Relaxed crystal structures

Y2MoO6 (P42/mnm), relaxed in r2SCAN:
{"group": "P4_2/mnm", "cell": {"a": 4.953, "c": 9.892}, "sites": [["Y", "4e", 0, 0, 0.3319], ["Mo", "2a", 0, 0, 0], ["O", "4f", 0.2742, 0.2742, 0], ["O", "8j", 0.3159, 0.3159, 0.3553]]}
